Relaxed point defects in CdAg2SnTe4 (I-42m)

Each is one defect in a periodic cell, named by the atoms that it adds and removes. Nearby atoms may have rearranged, and its site needn't be the most stable one. Unless it was free, the lattice is the bulk crystal's, which may come from another functional.

One Ag vacancy (Ag15Cd8Sn8Te32), relaxed in r2SCAN+rVV10:
63
Lattice="-12.8294 0 0 0 -12.8294 0 19.2442 19.2442 12.9457" pbc="T T T"
Sn -9.635 -9.648 0.042
Sn -3.194 -9.596 0.042
Cd -6.414 -6.395 0.005
Sn -9.66 -3.219 0.012
Sn -3.17 -3.196 0.012
Cd -6.416 -0.02 0.005
Cd -0.056 -6.515 0.12
Cd 0.056 0.101 0.12
Te -8.043 -8.026 1.673
Te -4.746 -4.79 1.68
Te 1.644 -4.83 1.706
Te -8.083 -1.625 1.68
Te -1.644 -1.585 1.706
Te -4.786 1.611 1.673
Te -1.498 -8.292 1.802
Te 1.498 1.877 1.802
Ag -3.084 -6.484 3.113
Ag 3.084 0.069 3.113
Ag -6.415 -3.207 3.236
Ag 0 -3.207 3.226
Ag -6.415 3.207 3.247
Ag 3.138 -6.538 3.36
Ag -3.138 0.123 3.36
Te -1.33 1.709 4.671
Te 1.33 4.706 4.671
Te 4.833 -4.876 4.793
Te -1.596 -4.836 4.8
Te 1.596 -1.579 4.8
Te -4.833 -1.539 4.793
Te 4.792 1.563 4.767
Te -4.792 4.851 4.767
Sn -0.026 0.013 6.431
Cd -3.107 3.152 6.353
Cd 3.107 3.263 6.353
Sn 0.026 6.402 6.431
Cd 3.227 -3.209 6.468
Cd 9.602 -3.206 6.468
Sn 6.403 0.037 6.461
Sn 6.426 6.377 6.461
Te 1.592 1.562 8.112
Te 8.027 1.622 8.092
Te 4.802 4.792 8.092
Te 11.237 4.852 8.112
Te 1.586 7.985 8.134
Te 7.965 7.989 8.146
Te 4.864 11.255 8.146
Te 11.244 11.259 8.134
Ag 6.415 3.207 9.709
Ag 12.829 3.207 9.651
Ag 3.222 6.395 9.704
Ag 9.602 6.4 9.715
Ag 12.829 9.622 9.709
Ag 3.227 12.844 9.715
Ag 9.607 12.849 9.704
Ag 6.415 9.622 9.768
Te 8 4.82 11.326
Te 14.462 4.758 11.272
Te 4.77 8.03 11.307
Te 11.192 8.036 11.285
Te 8.06 11.214 11.307
Te 14.467 11.208 11.285
Te 4.83 14.424 11.326
Te 11.197 14.486 11.272
